Relaxed surfaces of KBa3TaSn2O10 (P4/nmm)

Miller indices refer to the conventional cell with roughly a = 4.1 Å, c = 30.0 Å. A slab's termination, or an adsorbate's site, needn't be the most stable one. Unless it was free, the lattice is the bulk crystal's, which may come from another functional.

A (001) slab (6 Ba, 2 K, 20 O, 4 Sn and 2 Ta atoms), relaxed in r2SCAN:
34
Lattice="4.095 0 0 0 4.095 0 0 0 43.2765" pbc="T T F"
K 1.024 1.024 7.922
O 3.071 3.071 8.08
Ta 3.071 3.071 9.905
O 3.071 1.024 10.058
O 1.024 3.071 10.058
O 3.071 3.071 12.037
Ba 1.024 1.024 12.079
O 3.071 1.024 14.122
O 1.024 3.071 14.122
Sn 3.071 3.071 14.121
Ba 1.024 1.024 16.189
O 3.071 3.071 16.201
O 3.071 1.024 18.268
O 1.024 3.071 18.268
Sn 3.071 3.071 18.291
Ba 1.024 1.024 20.239
O 3.071 3.071 20.364
O 1.024 1.024 22.912
Ba 3.071 3.071 23.037
Sn 1.024 1.024 24.986
O 3.071 1.024 25.009
O 1.024 3.071 25.009
O 1.024 1.024 27.075
Ba 3.071 3.071 27.087
Sn 1.024 1.024 29.156
O 3.071 1.024 29.154
O 1.024 3.071 29.154
O 1.024 1.024 31.239
Ba 3.071 3.071 31.197
O 3.071 1.024 33.219
O 1.024 3.071 33.219
Ta 1.024 1.024 33.371
O 1.024 1.024 35.197
K 3.071 3.071 35.355

A (101) slab (18 Ba, 6 K, 60 O, 12 Sn and 6 Ta atoms), relaxed in r2SCAN:
102
Lattice="4.095 0 0 0 30.2828 0 0 0 29.6104" pbc="T T F"
O 1.024 1.77 7.816
Ta 1.024 3.465 8.409
O 3.071 3.589 8.369
O 1.024 5.5 8.388
Sn 1.024 7.463 8.812
O 3.071 7.463 8.838
O 1.024 9.47 9.05
O 3.071 11.46 9.347
Sn 1.024 11.477 9.386
K 3.071 1.097 9.556
O 1.024 13.468 9.713
Ba 1.024 16.076 9.85
O 3.071 18.03 9.968
O 1.024 3.203 10.272
Ba 1.024 20.126 10.435
Ba 3.071 5.197 10.563
O 3.071 22.255 10.639
O 1.024 7.131 10.841
Ba 3.071 9.159 11.064
Ba 1.024 24.185 11.079
O 1.024 11.118 11.408
O 3.071 26.146 11.391
Ba 3.071 13.074 11.577
O 3.071 15.696 11.718
O 1.024 0.814 11.846
K 1.024 28.331 11.816
O 1.024 17.795 12.043
Sn 3.071 17.753 12.003
O 3.071 2.782 12.234
Ta 1.024 2.607 12.288
O 3.071 19.833 12.284
O 1.024 4.753 12.572
Sn 3.071 21.896 12.646
O 1.024 21.885 12.654
Sn 1.024 6.811 12.89
O 3.071 6.813 12.893
O 3.071 23.95 13.062
O 1.024 8.843 13.204
Ta 3.071 26.065 13.266
O 1.024 25.888 13.36
Sn 1.024 10.89 13.464
O 3.071 10.865 13.472
O 3.071 27.896 13.607
O 1.024 12.924 13.744
Ba 1.024 15.552 13.898
K 3.071 0.346 13.98
O 3.071 17.48 14.073
O 1.024 2.444 14.209
Ba 1.024 19.522 14.41
Ba 3.071 4.472 14.567
O 3.071 21.545 14.678
O 1.024 6.523 14.933
Ba 1.024 23.596 15.044
Ba 3.071 8.546 15.201
O 3.071 25.624 15.401
O 1.024 10.588 15.537
K 1.024 27.722 15.631
Ba 3.071 12.516 15.713
O 3.071 15.144 15.867
O 1.024 0.172 16.003
O 1.024 17.202 16.139
Sn 3.071 17.178 16.146
Ta 1.024 2.003 16.344
O 3.071 2.18 16.25
O 3.071 19.225 16.406
O 1.024 4.118 16.548
O 1.024 21.254 16.717
Sn 3.071 21.257 16.72
Sn 1.024 6.172 16.965
O 3.071 6.183 16.957
O 3.071 23.315 17.038
O 1.024 8.235 17.326
Ta 3.071 25.461 17.322
O 1.024 25.286 17.376
Sn 1.024 10.315 17.607
O 3.071 10.273 17.568
O 3.071 27.253 17.765
K 3.071 30.02 17.794
O 1.024 12.372 17.892
Ba 1.024 14.994 18.033
O 1.024 1.922 18.22
O 3.071 16.95 18.203
Ba 3.071 3.883 18.531
Ba 1.024 18.909 18.546
O 3.071 20.937 18.77
O 1.024 5.813 18.971
Ba 1.024 22.87 19.047
Ba 3.071 7.942 19.176
O 3.071 24.865 19.338
O 1.024 10.037 19.642
Ba 3.071 11.991 19.761
O 3.071 14.6 19.897
K 1.024 26.971 20.055
Sn 3.071 16.591 20.224
O 1.024 16.607 20.264
O 3.071 18.598 20.56
O 1.024 20.605 20.772
Sn 3.071 20.605 20.798
O 3.071 22.568 21.222
O 1.024 24.479 21.242
Ta 3.071 24.603 21.202
O 3.071 26.298 21.795

A (100) slab (18 Ba, 6 K, 60 O, 12 Sn and 6 Ta atoms), relaxed in r2SCAN with the first 34 atoms held:
102
Lattice="4.095 0 0 0 30.0046 0 0 0 26.0374" pbc="T T F"
O 3.071 1.443 11.995
Ta 3.071 3.275 11.995
O 1.024 3.426 11.995
O 3.071 5.399 11.995
O 1.024 7.484 11.995
Sn 3.071 7.483 11.995
O 3.071 9.564 11.995
O 1.024 11.631 11.995
Sn 3.071 11.654 11.995
O 3.071 13.727 11.995
Ba 3.071 16.402 11.995
O 1.024 18.374 11.995
Ba 3.071 20.453 11.995
O 1.024 22.521 11.995
Ba 3.071 24.567 11.995
O 1.024 26.579 11.995
K 3.071 28.741 11.995
K 1.024 1.264 14.042
O 3.071 3.426 14.042
Ba 1.024 5.438 14.042
O 3.071 7.484 14.042
Ba 1.024 9.552 14.042
O 3.071 11.631 14.042
Ba 1.024 13.603 14.042
O 1.024 16.277 14.042
Sn 1.024 18.351 14.042
O 3.071 18.374 14.042
O 1.024 20.441 14.042
Sn 1.024 22.521 14.042
O 3.071 22.521 14.042
O 1.024 24.606 14.042
O 3.071 26.579 14.042
Ta 1.024 26.73 14.042
O 1.024 28.561 14.042
O 3.071 1.664 7.722
O 3.071 5.473 7.803
O 1.024 11.618 7.847
O 1.024 18.289 7.827
O 1.024 7.509 7.867
Sn 3.071 7.536 7.882
O 3.071 9.576 7.871
Sn 3.071 11.66 7.902
Ba 3.071 16.388 7.948
O 1.024 22.501 7.869
O 1.024 3.558 8.008
O 3.071 13.69 7.987
Ba 3.071 20.487 7.982
Ba 3.071 24.593 8.021
O 1.024 26.504 8.013
K 3.071 28.811 7.985
Ta 3.071 3.445 8.075
K 1.024 1.287 9.878
Ba 1.024 5.554 9.923
O 3.071 7.475 9.921
Ba 1.024 9.58 9.875
O 3.071 11.572 9.937
Ba 1.024 13.571 9.878
O 1.024 16.243 9.881
Sn 1.024 18.331 9.885
O 3.071 18.358 9.918
O 1.024 20.418 9.892
Sn 1.024 22.524 9.909
O 3.071 22.489 9.934
Ta 1.024 26.763 9.889
O 1.024 28.62 9.893
O 3.071 3.459 9.956
O 1.024 24.591 9.967
O 3.071 26.583 9.979
O 3.071 1.384 16.145
Ta 3.071 3.242 16.148
O 1.024 3.421 16.059
O 3.071 5.413 16.07
O 1.024 7.516 16.104
Sn 3.071 7.48 16.128
O 3.071 9.586 16.146
O 1.024 11.647 16.12
O 1.024 18.432 16.101
O 1.024 22.53 16.117
Ba 3.071 24.451 16.115
O 1.024 26.546 16.081
Sn 3.071 11.674 16.153
O 3.071 13.761 16.157
Ba 3.071 16.433 16.159
Ba 3.071 20.424 16.162
K 3.071 28.718 16.16
O 3.071 3.501 18.025
Ba 1.024 5.411 18.016
O 3.071 26.446 18.03
Ta 1.024 26.56 17.963
K 1.024 1.194 18.053
Ba 1.024 9.518 18.055
Ba 1.024 13.616 18.089
O 1.024 16.315 18.05
Sn 1.024 18.344 18.135
O 3.071 7.504 18.168
O 3.071 11.716 18.211
O 3.071 18.387 18.191
O 1.024 20.429 18.167
Sn 1.024 22.469 18.155
O 3.071 22.496 18.17
O 1.024 24.532 18.234
O 1.024 28.341 18.315

A (201) slab (30 Ba, 10 K, 100 O, 20 Sn and 10 Ta atoms), relaxed in r2SCAN with the first 72 atoms held:
170
Lattice="4.095 0 0 0 60.1488 0 0 0 27.8599" pbc="T T F"
O 3.071 28.286 11.789
K 1.024 58.539 11.801
O 1.024 1.091 11.985
K 3.071 30.987 11.973
Ta 1.024 2.919 12.11
O 3.071 3.069 12.12
O 1.024 33.144 12.12
O 1.024 5.038 12.255
Ba 3.071 35.151 12.257
Sn 1.024 7.117 12.397
O 3.071 7.118 12.397
O 1.024 37.193 12.397
O 1.024 9.193 12.538
Ba 3.071 39.256 12.538
Sn 1.024 11.278 12.681
O 3.071 11.255 12.679
O 1.024 41.33 12.679
O 1.024 13.347 12.822
Ba 3.071 43.297 12.813
Ba 1.024 16.015 13.004
O 3.071 45.966 12.995
O 3.071 17.983 13.138
Sn 3.071 48.034 13.137
O 1.024 48.057 13.138
Ba 1.024 20.057 13.28
O 3.071 50.12 13.279
O 3.071 22.12 13.42
O 1.024 52.194 13.42
Sn 3.071 52.195 13.42
Ba 1.024 24.161 13.56
O 3.071 54.274 13.562
O 3.071 26.169 13.697
O 1.024 56.243 13.697
Ta 3.071 56.394 13.707
K 1.024 28.325 13.844
O 3.071 58.221 13.832
K 3.071 0.773 14.016
O 1.024 31.026 14.028
O 1.024 2.93 14.163
Ta 1.024 32.854 14.153
O 3.071 33.004 14.163
Ba 3.071 4.938 14.3
O 1.024 34.973 14.297
O 1.024 6.979 14.439
Sn 1.024 37.052 14.439
O 3.071 37.053 14.439
Ba 3.071 9.042 14.58
O 1.024 39.128 14.581
O 1.024 11.116 14.722
Sn 1.024 41.213 14.723
O 3.071 41.19 14.722
Ba 3.071 13.084 14.856
O 1.024 43.282 14.864
O 3.071 15.752 15.038
Ba 1.024 45.95 15.047
O 1.024 17.843 15.181
Sn 3.071 17.821 15.179
O 3.071 47.918 15.181
O 3.071 19.906 15.322
Ba 1.024 49.992 15.322
O 1.024 21.98 15.463
Sn 3.071 21.981 15.463
O 3.071 52.055 15.463
O 3.071 24.061 15.605
Ba 1.024 54.096 15.602
O 1.024 26.029 15.739
Ta 3.071 26.18 15.75
O 3.071 56.104 15.739
O 3.071 28.007 15.874
K 1.024 58.26 15.887
O 1.024 0.813 16.071
K 3.071 30.708 16.059
K 3.071 1.121 6.803
O 1.024 2.33 6.864
O 1.024 5.522 7.92
Ta 1.024 3.636 8.157
O 3.071 3.564 8.213
Sn 1.024 7.539 8.32
O 3.071 7.468 8.302
O 1.024 9.547 8.421
O 3.071 11.565 8.546
Sn 1.024 11.612 8.608
O 1.024 13.621 8.837
Ba 1.024 16.296 8.958
O 3.071 18.173 8.972
Ba 1.024 20.369 9.275
O 3.071 22.354 9.297
Ba 1.024 24.458 9.593
O 3.071 26.34 9.723
O 1.024 31.495 9.792
K 1.024 28.626 9.886
O 1.024 3.334 10.054
Ta 1.024 33.252 10.243
O 3.071 33.378 10.167
O 1.024 35.309 10.163
Ba 3.071 5.291 10.316
O 1.024 7.258 10.324
Ba 3.071 9.38 10.447
O 3.071 37.343 10.361
Sn 1.024 37.371 10.376
O 1.024 39.42 10.533
O 1.024 11.351 10.625
O 3.071 41.477 10.619
Ba 3.071 13.359 10.72
Sn 1.024 41.513 10.666
O 3.071 16.002 10.895
O 1.024 43.543 10.902
Sn 3.071 18.082 11.03
O 1.024 18.103 11.065
Ba 1.024 46.221 11.058
O 3.071 48.142 11.071
O 3.071 20.154 11.184
Sn 3.071 22.251 11.336
O 1.024 22.204 11.357
Ba 1.024 50.288 11.356
O 3.071 52.31 11.377
O 3.071 24.293 11.539
Ta 3.071 26.449 11.628
O 1.024 26.258 11.68
Ba 1.024 54.39 11.653
O 3.071 56.304 11.793
O 1.024 32.944 16.067
Ta 1.024 2.649 16.232
O 3.071 2.84 16.18
Ba 3.071 34.858 16.206
O 1.024 4.805 16.321
Sn 1.024 6.848 16.523
O 3.071 6.895 16.502
O 1.024 36.938 16.483
Ba 3.071 38.96 16.504
O 1.024 8.944 16.675
Sn 1.024 11.017 16.83
O 3.071 10.996 16.795
O 1.024 41.106 16.789
Ba 3.071 43.026 16.802
O 1.024 13.097 16.965
O 3.071 45.705 16.958
Ba 1.024 15.74 17.14
O 3.071 17.748 17.234
Sn 3.071 47.735 17.194
O 1.024 47.77 17.241
O 3.071 49.828 17.327
Ba 1.024 19.718 17.413
O 3.071 21.841 17.536
Ba 1.024 23.808 17.543
O 1.024 51.905 17.499
Sn 3.071 51.877 17.484
Ta 3.071 55.996 17.617
O 3.071 53.938 17.697
O 1.024 55.87 17.693
O 3.071 25.764 17.806
K 3.071 0.473 17.974
O 1.024 2.759 18.137
O 3.071 57.752 18.068
Ba 3.071 4.641 18.267
O 1.024 6.745 18.563
Ba 3.071 8.729 18.585
O 1.024 10.926 18.888
Ba 3.071 12.802 18.901
O 3.071 15.478 19.023
O 1.024 17.533 19.313
Sn 3.071 17.486 19.252
O 3.071 19.552 19.439
Sn 3.071 21.56 19.54
O 1.024 21.631 19.558
O 1.024 25.535 19.647
Ta 3.071 25.463 19.703
O 3.071 23.577 19.94
O 3.071 26.768 20.996
K 1.024 27.978 21.057

A (201) slab (30 Ba, 10 K, 100 O, 20 Sn and 10 Ta atoms), relaxed in r2SCAN with the first 68 atoms held:
170
Lattice="4.095 0 0 0 60.1488 0 0 0 26.1857" pbc="T T F"
Ba 1.024 16.015 11.145
O 3.071 45.966 11.137
O 3.071 17.983 11.28
Sn 3.071 48.034 11.278
O 1.024 48.057 11.28
Ba 1.024 20.057 11.421
O 3.071 50.12 11.42
O 3.071 22.12 11.562
O 1.024 52.194 11.562
Sn 3.071 52.195 11.562
Ba 1.024 24.161 11.701
O 3.071 54.274 11.704
O 3.071 26.169 11.838
O 1.024 56.243 11.838
Ta 3.071 56.394 11.849
K 1.024 28.325 11.985
O 3.071 58.221 11.973
K 3.071 0.773 12.158
O 1.024 31.026 12.17
O 1.024 2.93 12.305
Ta 1.024 32.854 12.294
O 3.071 33.004 12.305
Ba 3.071 4.938 12.442
O 1.024 34.973 12.439
O 1.024 6.979 12.581
Sn 1.024 37.052 12.581
O 3.071 37.053 12.581
Ba 3.071 9.042 12.722
O 1.024 39.128 12.723
O 1.024 11.116 12.863
Sn 1.024 41.213 12.865
O 3.071 41.19 12.863
Ba 3.071 13.084 12.998
O 1.024 43.282 13.006
O 3.071 15.752 13.18
Ba 1.024 45.95 13.188
O 1.024 17.843 13.322
Sn 3.071 17.821 13.321
O 3.071 47.918 13.322
O 3.071 19.906 13.463
Ba 1.024 49.992 13.464
O 1.024 21.98 13.605
Sn 3.071 21.981 13.605
O 3.071 52.055 13.605
O 3.071 24.061 13.747
Ba 1.024 54.096 13.744
O 1.024 26.029 13.881
Ta 3.071 26.18 13.891
O 3.071 56.104 13.881
O 3.071 28.007 14.016
K 1.024 58.26 14.028
O 1.024 0.813 14.212
K 3.071 30.708 14.2
Ta 1.024 2.64 14.337
O 3.071 2.79 14.347
O 1.024 32.865 14.347
O 1.024 4.759 14.482
Ba 3.071 34.873 14.484
Sn 1.024 6.839 14.624
O 3.071 6.839 14.624
O 1.024 36.914 14.624
O 1.024 8.914 14.765
Ba 3.071 38.977 14.765
Sn 1.024 10.999 14.908
O 3.071 10.977 14.906
O 1.024 41.051 14.906
O 1.024 13.068 15.049
Ba 3.071 43.019 15.04
K 1.024 28.812 7.583
O 1.024 31.563 7.872
O 1.024 35.292 8.238
O 1.024 3.39 8.431
Ta 1.024 33.317 8.416
O 3.071 33.375 8.418
Ba 3.071 5.038 8.491
O 1.024 7.377 8.472
O 3.071 37.29 8.451
Sn 1.024 37.406 8.474
O 1.024 39.404 8.609
Ba 3.071 9.213 8.703
O 1.024 11.573 8.719
O 3.071 41.425 8.721
Sn 1.024 41.532 8.791
Ba 3.071 13.332 8.946
O 3.071 27.928 8.868
O 1.024 43.519 9.03
O 3.071 16.024 9.193
O 1.024 18.168 9.217
Ba 1.024 46.344 9.164
O 3.071 48.079 9.2
Sn 3.071 18.023 9.252
O 3.071 24.603 9.326
O 3.071 20.119 9.388
Sn 3.071 22.115 9.463
O 1.024 22.409 9.507
Ba 1.024 50.394 9.493
O 3.071 52.239 9.51
K 3.071 31.012 9.826
Ba 1.024 54.469 9.789
Ta 3.071 26.344 9.876
O 3.071 56.26 9.913
O 1.024 26.452 10.078
K 1.024 58.519 10.07
O 1.024 0.99 10.218
Ta 1.024 2.802 10.24
O 1.024 33.135 10.304
O 3.071 3.075 10.36
O 1.024 5.095 10.448
Ba 3.071 35.315 10.38
Sn 1.024 7.127 10.495
O 3.071 7.223 10.545
O 1.024 37.122 10.5
O 1.024 9.255 10.644
Ba 3.071 39.346 10.619
Sn 1.024 11.311 10.76
O 3.071 11.321 10.807
O 1.024 41.228 10.799
Ba 3.071 43.346 10.905
O 1.024 13.403 10.972
O 3.071 45.631 15.213
Ba 1.024 15.688 15.28
O 3.071 17.806 15.387
O 1.024 47.713 15.378
Sn 3.071 47.722 15.425
O 3.071 49.779 15.541
Ba 1.024 19.687 15.567
O 1.024 51.811 15.641
O 3.071 21.912 15.685
Sn 3.071 51.907 15.691
O 3.071 53.939 15.738
Ba 1.024 23.719 15.806
O 1.024 55.959 15.826
O 3.071 25.899 15.882
Ta 3.071 56.231 15.946
O 3.071 58.044 15.968
K 3.071 0.515 16.116
O 3.071 32.581 16.107
O 1.024 2.774 16.273
Ta 1.024 32.69 16.31
Ba 3.071 4.565 16.396
K 1.024 28.022 16.36
O 1.024 6.794 16.676
Ba 3.071 8.64 16.693
O 3.071 36.625 16.679
Sn 1.024 36.919 16.722
O 1.024 38.914 16.798
O 1.024 34.43 16.86
Sn 1.024 41.011 16.933
O 1.024 10.955 16.986
Ba 3.071 12.689 17.022
O 3.071 40.866 16.969
O 1.024 43.01 16.993
O 3.071 15.515 17.156
Ba 1.024 45.702 17.24
O 1.024 31.105 17.318
Sn 3.071 17.502 17.395
O 1.024 17.609 17.465
O 3.071 47.461 17.467
Ba 1.024 49.821 17.483
O 3.071 19.629 17.577
Sn 3.071 21.628 17.712
O 1.024 21.744 17.735
O 3.071 51.657 17.713
Ba 1.024 53.996 17.695
O 1.024 25.659 17.768
Ta 3.071 25.717 17.77
O 3.071 55.644 17.754
O 3.071 23.742 17.948
O 3.071 27.471 18.314
K 3.071 30.221 18.603
